Relaxed structures from a DFT study of these cases:
- bis(ethylcyclopentadienyl)ruthenium adsorbed on a full inhibitor layer of dichlorodimethylsilane (bound by SiMe2Cl2 → SiC2H6Cl* + Cl*; 1.7 per nm²) on bare TiN(100)
- the reaction [Cl]* + Ru(EtCp)2 → EtCp* + [Cl]Ru(EtCp) (Ru(EtCp)2 = bis(ethylcyclopentadienyl)ruthenium) at a full inhibitor layer of dichlorodimethylsilane (bound by SiMe2Cl2 → SiC2H6Cl* + Cl*; 1.7 per nm²) on bare TiN(100)
- bis(ethylcyclopentadienyl)ruthenium adsorbed on a full inhibitor layer of dichlorodimethylsilane (bound by SiMe2Cl2 → SiC2H6Cl* + Cl*; 1.7 per nm²), less one molecule per cell, on bare TiN(100)
- the reaction Ru(EtCp)2 → C14H17Ru* + H* (by C-H scission, on the surface's metal atoms; Ru(EtCp)2 = bis(ethylcyclopentadienyl)ruthenium) at a full inhibitor layer of dichlorodimethylsilane (bound by SiMe2Cl2 → SiC2H6Cl* + Cl*; 1.7 per nm²), less one molecule per cell, on bare TiN(100)
- the reaction [Cl]* + Ru(EtCp)2 → EtCp* + [Cl]Ru(EtCp) (Ru(EtCp)2 = bis(ethylcyclopentadienyl)ruthenium) at a full inhibitor layer of dichlorodimethylsilane (bound by SiMe2Cl2 → SiC2H6Cl* + Cl*; 1.7 per nm²), less one molecule per cell, on bare TiN(100)

They can include metastable forms and reference structures, such as a clean host or a free molecule. Learned potentials proposed many of the starting structures, and made any amorphous part.

A slab (C4Cl4H12N80Si2Ti80), relaxed in r2SCAN+rVV10 with the first 80 atoms held:
182
Lattice="13.3585 0 0 0 13.3585 0 0 0 25" pbc="T T F"
N 0 0 6
N 6.679 0 6
Ti 4.676 0.668 6
Ti 11.355 0.668 6
N 2.672 1.336 6
N 9.351 1.336 6
Ti 0.668 2.004 6
Ti 7.347 2.004 6
N 5.343 2.672 6
N 12.023 2.672 6
Ti 3.34 3.34 6
Ti 10.019 3.34 6
N 1.336 4.008 6
N 8.015 4.008 6
Ti 6.011 4.676 6
Ti 12.691 4.676 6
N 4.008 5.343 6
N 10.687 5.343 6
Ti 2.004 6.011 6
Ti 8.683 6.011 6
N 0 6.679 6
N 6.679 6.679 6
Ti 4.676 7.347 6
Ti 11.355 7.347 6
N 2.672 8.015 6
N 9.351 8.015 6
Ti 0.668 8.683 6
Ti 7.347 8.683 6
N 5.343 9.351 6
N 12.023 9.351 6
Ti 3.34 10.019 6
Ti 10.019 10.019 6
N 1.336 10.687 6
N 8.015 10.687 6
Ti 6.011 11.355 6
Ti 12.691 11.355 6
N 4.008 12.023 6
N 10.687 12.023 6
Ti 2.004 12.691 6
Ti 8.683 12.691 6
Ti 0 0 8.112
Ti 6.679 0 8.112
N 4.676 0.668 8.112
N 11.355 0.668 8.112
Ti 2.672 1.336 8.112
Ti 9.351 1.336 8.112
N 0.668 2.004 8.112
N 7.347 2.004 8.112
Ti 5.343 2.672 8.112
Ti 12.023 2.672 8.112
N 3.34 3.34 8.112
N 10.019 3.34 8.112
Ti 1.336 4.008 8.112
Ti 8.015 4.008 8.112
N 6.011 4.676 8.112
N 12.691 4.676 8.112
Ti 4.008 5.343 8.112
Ti 10.687 5.343 8.112
N 2.004 6.011 8.112
N 8.683 6.011 8.112
Ti 0 6.679 8.112
Ti 6.679 6.679 8.112
N 4.676 7.347 8.112
N 11.355 7.347 8.112
Ti 2.672 8.015 8.112
Ti 9.351 8.015 8.112
N 0.668 8.683 8.112
N 7.347 8.683 8.112
Ti 5.343 9.351 8.112
Ti 12.023 9.351 8.112
N 3.34 10.019 8.112
N 10.019 10.019 8.112
Ti 1.336 10.687 8.112
Ti 8.015 10.687 8.112
N 6.011 11.355 8.112
N 12.691 11.355 8.112
Ti 4.008 12.023 8.112
Ti 10.687 12.023 8.112
N 2.004 12.691 8.112
N 8.683 12.691 8.112
N 0.004 0 10.24
Ti 4.671 0.655 10.225
Ti 11.346 0.676 10.223
N 2.667 1.342 10.241
N 9.347 1.33 10.243
Ti 0.648 2.016 10.224
Ti 7.342 2.004 10.239
N 5.336 2.671 10.237
Ti 3.345 3.347 10.186
Ti 10.043 3.325 10.211
N 1.339 4.003 10.247
N 8.017 4.01 10.235
Ti 5.986 4.679 10.227
Ti 12.689 4.656 10.219
N 4.003 5.34 10.245
N 10.687 5.342 10.236
Ti 2.016 5.998 10.233
Ti 8.683 6.008 10.205
N 0.001 6.676 10.239
N 6.679 6.683 10.237
Ti 4.664 7.332 10.227
Ti 11.353 7.349 10.211
N 2.672 8.023 10.237
N 9.352 8.012 10.237
Ti 0.673 8.685 10.21
Ti 7.356 8.694 10.226
N 5.344 9.348 10.238
N 12.027 9.348 10.236
Ti 3.349 10.041 10.206
Ti 10.02 10.028 10.232
N 1.334 10.689 10.238
N 8.013 10.693 10.243
Ti 5.996 11.366 10.218
Ti 12.671 11.359 10.228
N 10.684 12.028 10.242
Ti 2.028 12.685 10.212
Ti 8.696 12.68 10.185
N 6.689 13.355 10.24
N 12.023 2.668 10.264
N 4.009 12.022 10.261
Ti 6.593 0.011 12.226
Ti 13.349 0.024 12.228
Ti 2.652 1.237 12.227
Ti 9.366 1.428 12.242
Ti 5.439 2.661 12.242
Ti 1.239 4.026 12.241
Ti 8.007 4.037 12.22
Ti 10.699 5.322 12.233
Ti 0.001 6.697 12.224
Ti 6.699 6.691 12.23
Ti 2.652 8.031 12.225
Ti 9.368 7.998 12.226
Ti 5.324 9.343 12.229
Ti 12.027 9.329 12.228
Ti 7.986 10.59 12.246
Ti 1.332 10.706 12.233
N 4.677 0.678 12.34
N 11.346 0.657 12.328
N 9.997 3.35 12.336
Ti 4.037 5.458 12.294
N 3.331 10.007 12.338
N 6.022 11.346 12.335
Ti 10.8 11.983 12.287
N 1.99 12.693 12.346
N 0.683 1.999 12.356
N 7.355 2.004 12.39
Ti 12.024 2.647 12.439
N 6.019 4.685 12.373
N 12.695 4.69 12.351
N 1.991 6.016 12.366
N 8.691 6.011 12.375
N 11.358 7.343 12.377
N 4.673 7.366 12.379
N 0.668 8.684 12.378
N 7.351 8.677 12.394
N 10.02 10.005 12.371
N 12.709 11.348 12.371
Ti 4.021 11.995 12.43
N 3.333 3.324 12.743
N 8.667 12.688 12.751
Si 3.522 3.35 14.456
Si 8.769 12.571 14.468
H 5.987 2.729 14.585
H 7.915 10.213 14.727
Cl 11.887 2.675 14.816
Cl 4.031 12.073 14.828
Cl 10.776 12.008 14.946
H 9.257 1.585 15.05
Cl 3.907 5.391 14.981
H 4.904 1.382 15.053
C 5.043 2.467 15.082
H 6.668 11.416 15.126
H 1.112 3.331 15.163
C 7.738 11.196 15.186
H 7.531 1.195 15.274
H 1.866 1.753 15.307
C 8.548 0.813 15.377
C 2.045 2.827 15.433
H 5.183 2.769 16.125
H 8.009 11.076 16.239
H 8.749 0.649 16.44
H 2.228 3.008 16.495

A slab (C18Cl4H30N80RuSi2Ti80), relaxed in r2SCAN+rVV10 with the first 80 atoms held:
215
Lattice="13.3585 0 0 0 13.3585 0 0 0 27.5" pbc="T T F"
N 0 0 6
N 6.679 0 6
Ti 4.676 0.668 6
Ti 11.355 0.668 6
N 2.672 1.336 6
N 9.351 1.336 6
Ti 0.668 2.004 6
Ti 7.347 2.004 6
N 5.343 2.672 6
N 12.023 2.672 6
Ti 3.34 3.34 6
Ti 10.019 3.34 6
N 1.336 4.008 6
N 8.015 4.008 6
Ti 6.011 4.676 6
Ti 12.691 4.676 6
N 4.008 5.343 6
N 10.687 5.343 6
Ti 2.004 6.011 6
Ti 8.683 6.011 6
N 0 6.679 6
N 6.679 6.679 6
Ti 4.676 7.347 6
Ti 11.355 7.347 6
N 2.672 8.015 6
N 9.351 8.015 6
Ti 0.668 8.683 6
Ti 7.347 8.683 6
N 5.343 9.351 6
N 12.023 9.351 6
Ti 3.34 10.019 6
Ti 10.019 10.019 6
N 1.336 10.687 6
N 8.015 10.687 6
Ti 6.011 11.355 6
Ti 12.691 11.355 6
N 4.008 12.023 6
N 10.687 12.023 6
Ti 2.004 12.691 6
Ti 8.683 12.691 6
Ti 0 0 8.112
Ti 6.679 0 8.112
N 4.676 0.668 8.112
N 11.355 0.668 8.112
Ti 2.672 1.336 8.112
Ti 9.351 1.336 8.112
N 0.668 2.004 8.112
N 7.347 2.004 8.112
Ti 5.343 2.672 8.112
Ti 12.023 2.672 8.112
N 3.34 3.34 8.112
N 10.019 3.34 8.112
Ti 1.336 4.008 8.112
Ti 8.015 4.008 8.112
N 6.011 4.676 8.112
N 12.691 4.676 8.112
Ti 4.008 5.343 8.112
Ti 10.687 5.343 8.112
N 2.004 6.011 8.112
N 8.683 6.011 8.112
Ti 0 6.679 8.112
Ti 6.679 6.679 8.112
N 4.676 7.347 8.112
N 11.355 7.347 8.112
Ti 2.672 8.015 8.112
Ti 9.351 8.015 8.112
N 0.668 8.683 8.112
N 7.347 8.683 8.112
Ti 5.343 9.351 8.112
Ti 12.023 9.351 8.112
N 3.34 10.019 8.112
N 10.019 10.019 8.112
Ti 1.336 10.687 8.112
Ti 8.015 10.687 8.112
N 6.011 11.355 8.112
N 12.691 11.355 8.112
Ti 4.008 12.023 8.112
Ti 10.687 12.023 8.112
N 2.004 12.691 8.112
N 8.683 12.691 8.112
N 0.004 -0.001 10.236
Ti 4.67 0.654 10.226
Ti 11.345 0.67 10.207
N 2.666 1.345 10.24
N 9.345 1.329 10.24
Ti 0.643 2.015 10.22
Ti 7.338 2.003 10.235
N 5.335 2.671 10.234
Ti 3.347 3.347 10.184
Ti 10.047 3.327 10.218
N 1.34 4.001 10.249
N 8.017 4.008 10.231
Ti 5.991 4.675 10.222
Ti 12.698 4.688 10.237
N 4 5.34 10.244
N 10.689 5.343 10.242
Ti 1.991 6.006 10.227
Ti 8.687 6.012 10.205
N 0 6.676 10.244
N 6.677 6.682 10.233
Ti 4.664 7.331 10.221
Ti 11.378 7.341 10.212
N 2.675 8.024 10.237
N 9.36 8.011 10.236
Ti 0.665 8.656 10.213
Ti 7.358 8.696 10.236
N 5.342 9.349 10.237
N 12.028 9.346 10.241
Ti 3.349 10.045 10.201
Ti 10.021 10.023 10.242
N 1.334 10.686 10.236
N 8.01 10.693 10.238
Ti 5.996 11.368 10.217
Ti 12.668 11.356 10.237
N 10.683 12.026 10.237
Ti 2.032 12.691 10.207
Ti 8.696 12.677 10.182
N 6.689 13.356 10.239
N 12.024 2.671 10.262
N 4.008 12.022 10.26
Ti 6.592 0.016 12.223
Ti 13.346 0.011 12.224
Ti 2.649 1.238 12.225
Ti 9.363 1.432 12.237
Ti 5.441 2.665 12.24
Ti 1.243 4.004 12.242
Ti 7.996 4.03 12.214
Ti 10.672 5.244 12.236
Ti 6.684 6.678 12.224
Ti 2.672 8.047 12.227
Ti 9.284 8.024 12.223
Ti 5.337 9.341 12.231
Ti 12.053 9.41 12.236
Ti 7.984 10.607 12.246
Ti 1.341 10.712 12.225
N 4.676 0.678 12.338
N 11.343 0.654 12.296
Ti 4.032 5.454 12.288
N 2.018 6.008 12.339
N 8.683 6.006 12.344
N 0.68 8.701 12.332
N 3.335 10.012 12.34
N 6.019 11.352 12.334
Ti 10.788 11.996 12.283
N 1.996 12.695 12.343
N 0.683 1.992 12.352
N 7.351 2 12.387
Ti 12.031 2.628 12.429
N 9.997 3.339 12.35
N 6.015 4.684 12.374
N 12.692 4.672 12.359
Ti 0.116 6.68 12.423
N 4.672 7.364 12.378
N 7.338 8.677 12.409
N 10.017 10.013 12.379
N 12.714 11.358 12.39
Ti 4.021 11.992 12.429
N 11.319 7.351 12.51
N 3.331 3.32 12.735
N 8.661 12.699 12.744
H 11.533 7.322 13.533
Si 3.527 3.324 14.449
Si 8.749 12.565 14.461
H 6.02 2.767 14.562
C 0.225 6.786 14.572
H 8.933 7.111 14.634
H 7.948 10.159 14.65
Cl 11.875 2.47 14.817
Cl 4.047 12.066 14.832
H 10.411 5.105 14.948
H 10.356 9.302 14.916
Cl 10.789 12.157 14.923
H 4.965 1.401 15.043
Cl 3.82 5.362 14.997
H 1.31 8.717 14.997
H 9.088 1.58 15.117
C 5.082 2.489 15.061
H 8.691 4.658 15.077
H 1.975 1.59 15.213
H 1.134 3.136 15.193
C 7.795 11.123 15.157
H 6.721 11.335 15.169
H 7.377 1.102 15.262
H 12.758 4.811 15.258
C 8.407 0.768 15.4
C 2.094 2.663 15.409
C 0.943 7.762 15.356
C 9.495 5.244 15.533
C 13.293 5.721 15.495
C 9.118 6.713 15.642
C 10.613 8.841 15.861
H 5.218 2.803 16.101
H 8.159 6.808 16.168
H 8.133 10.954 16.184
Ru 12.339 7.533 16.272
C 10.129 7.575 16.328
H 8.568 0.582 16.465
H 2.293 2.772 16.479
H 9.707 4.808 16.512
C 1.095 7.295 16.698
C 0.463 6.015 16.793
H 11.933 10.372 16.832
C 11.428 9.422 16.88
H 1.589 7.824 17.5
C 10.652 7.383 17.646
H 12.97 4.386 17.836
H 1.357 4.48 17.93
C 0.442 5.087 17.965
C 11.446 8.52 17.986
H 10.462 6.53 18.28
H 11.974 8.673 18.915
C 0.353 5.766 19.326
H 12.793 6.349 19.408
H 1.194 6.444 19.49
H 0.363 5.027 20.128

A slab (C11Cl3H21N80Si2Ti80), relaxed in r2SCAN+rVV10 with the first 80 atoms held:
197
Lattice="13.3585 0 0 0 13.3585 0 0 0 27.5" pbc="T T F"
N 0 0 6
N 6.679 0 6
Ti 4.676 0.668 6
Ti 11.355 0.668 6
N 2.672 1.336 6
N 9.351 1.336 6
Ti 0.668 2.004 6
Ti 7.347 2.004 6
N 5.343 2.672 6
N 12.023 2.672 6
Ti 3.34 3.34 6
Ti 10.019 3.34 6
N 1.336 4.008 6
N 8.015 4.008 6
Ti 6.011 4.676 6
Ti 12.691 4.676 6
N 4.008 5.343 6
N 10.687 5.343 6
Ti 2.004 6.011 6
Ti 8.683 6.011 6
N 0 6.679 6
N 6.679 6.679 6
Ti 4.676 7.347 6
Ti 11.355 7.347 6
N 2.672 8.015 6
N 9.351 8.015 6
Ti 0.668 8.683 6
Ti 7.347 8.683 6
N 5.343 9.351 6
N 12.023 9.351 6
Ti 3.34 10.019 6
Ti 10.019 10.019 6
N 1.336 10.687 6
N 8.015 10.687 6
Ti 6.011 11.355 6
Ti 12.691 11.355 6
N 4.008 12.023 6
N 10.687 12.023 6
Ti 2.004 12.691 6
Ti 8.683 12.691 6
Ti 0 0 8.112
Ti 6.679 0 8.112
N 4.676 0.668 8.112
N 11.355 0.668 8.112
Ti 2.672 1.336 8.112
Ti 9.351 1.336 8.112
N 0.668 2.004 8.112
N 7.347 2.004 8.112
Ti 5.343 2.672 8.112
Ti 12.023 2.672 8.112
N 3.34 3.34 8.112
N 10.019 3.34 8.112
Ti 1.336 4.008 8.112
Ti 8.015 4.008 8.112
N 6.011 4.676 8.112
N 12.691 4.676 8.112
Ti 4.008 5.343 8.112
Ti 10.687 5.343 8.112
N 2.004 6.011 8.112
N 8.683 6.011 8.112
Ti 0 6.679 8.112
Ti 6.679 6.679 8.112
N 4.676 7.347 8.112
N 11.355 7.347 8.112
Ti 2.672 8.015 8.112
Ti 9.351 8.015 8.112
N 0.668 8.683 8.112
N 7.347 8.683 8.112
Ti 5.343 9.351 8.112
Ti 12.023 9.351 8.112
N 3.34 10.019 8.112
N 10.019 10.019 8.112
Ti 1.336 10.687 8.112
Ti 8.015 10.687 8.112
N 6.011 11.355 8.112
N 12.691 11.355 8.112
Ti 4.008 12.023 8.112
Ti 10.687 12.023 8.112
N 2.004 12.691 8.112
N 8.683 12.691 8.112
N -0.001 0.002 10.239
Ti 4.675 0.681 10.236
Ti 11.348 0.667 10.241
N 2.662 1.332 10.247
N 9.349 1.33 10.242
Ti 0.652 2.016 10.227
Ti 7.345 2 10.239
N 5.335 2.676 10.233
Ti 10.045 3.323 10.216
Ti 3.343 3.353 10.158
N 1.34 4.006 10.246
N 8.016 4.01 10.237
Ti 5.982 4.674 10.232
Ti 12.688 4.652 10.221
N 4 5.341 10.248
N 10.689 5.341 10.238
Ti 2.011 6.006 10.244
Ti 8.686 6.008 10.205
N 0.004 6.686 10.245
N 6.68 6.68 10.237
Ti 4.665 7.335 10.231
Ti 11.362 7.346 10.216
N 2.669 8.016 10.23
N 9.358 8.014 10.239
Ti 0.686 8.737 10.218
Ti 7.36 8.689 10.22
N 5.334 9.35 10.241
N 12.025 9.35 10.235
Ti 3.291 10.03 10.21
Ti 10.022 10.038 10.24
N 1.332 10.688 10.227
N 8.018 10.692 10.239
Ti 12.718 11.344 10.229
Ti 6.016 11.354 10.217
N 4.007 12.021 10.232
Ti 1.985 12.646 10.208
Ti 8.691 12.687 10.169
N 6.687 13.354 10.238
N 12.023 2.663 10.266
N 10.698 12.025 10.253
Ti 6.585 0.009 12.226
Ti 2.653 1.259 12.219
Ti 9.366 1.433 12.245
Ti 5.432 2.651 12.24
Ti 1.247 4.026 12.241
Ti 8.002 4.035 12.221
Ti 10.695 5.322 12.235
Ti 6.701 6.688 12.229
Ti 13.352 6.678 12.231
Ti 9.368 8.008 12.23
Ti 2.636 8.059 12.222
Ti 5.345 9.334 12.22
Ti 12.053 9.349 12.224
Ti 7.98 10.6 12.237
Ti 3.991 11.991 12.215
Ti 0.004 13.356 12.233
N 9.999 3.348 12.345
Ti 4.039 5.464 12.299
N 0.673 8.701 12.332
N 3.325 10.024 12.325
N 12.708 11.346 12.335
Ti 10.776 11.986 12.284
N 2.002 12.687 12.328
N 4.663 0.656 12.399
N 11.345 0.651 12.351
N 0.688 1.992 12.36
N 7.35 2.002 12.391
Ti 12.035 2.645 12.431
N 6.015 4.684 12.378
N 12.699 4.692 12.356
N 1.991 6.018 12.372
N 8.692 6.011 12.376
N 11.361 7.349 12.376
N 4.671 7.37 12.387
N 7.35 8.681 12.399
N 10.022 10.009 12.377
N 5.999 11.344 12.378
N 3.327 3.313 12.802
N 8.651 12.683 12.78
Ti 1.338 10.718 12.964
Si 3.521 3.351 14.501
H 13.002 7.502 14.527
H 2.247 7.591 14.536
Si 8.745 12.691 14.492
H 5.972 2.737 14.642
Cl 11.956 2.696 14.838
H 9.493 1.687 14.914
Cl 3.957 5.382 15.026
H 7.67 10.478 14.964
C 0.679 11.679 15.006
Cl 10.672 11.942 15.01
H 0.006 12.526 15.016
H 2.692 12.63 15.027
H 4.924 1.375 15.092
C 5.037 2.461 15.146
C 1.482 9.522 15.128
H 12.647 9.934 15.091
H 3.617 10.122 15.127
C 0.302 10.306 15.052
C 2.577 10.415 15.116
C 2.091 11.732 15.053
H 7.742 1.487 15.192
H 1.135 3.443 15.247
H 6.538 11.809 15.211
C 8.717 1.008 15.293
C 1.607 8.041 15.311
C 7.58 11.504 15.34
H 1.779 1.83 15.363
H 0.477 6.194 15.402
C 0.299 7.271 15.376
C 2.039 2.884 15.505
H 5.175 2.748 16.193
H 2.171 7.862 16.234
H 13.086 7.536 16.268
H 8.939 0.888 16.358
H 7.808 11.474 16.409
H 2.241 3.042 16.568
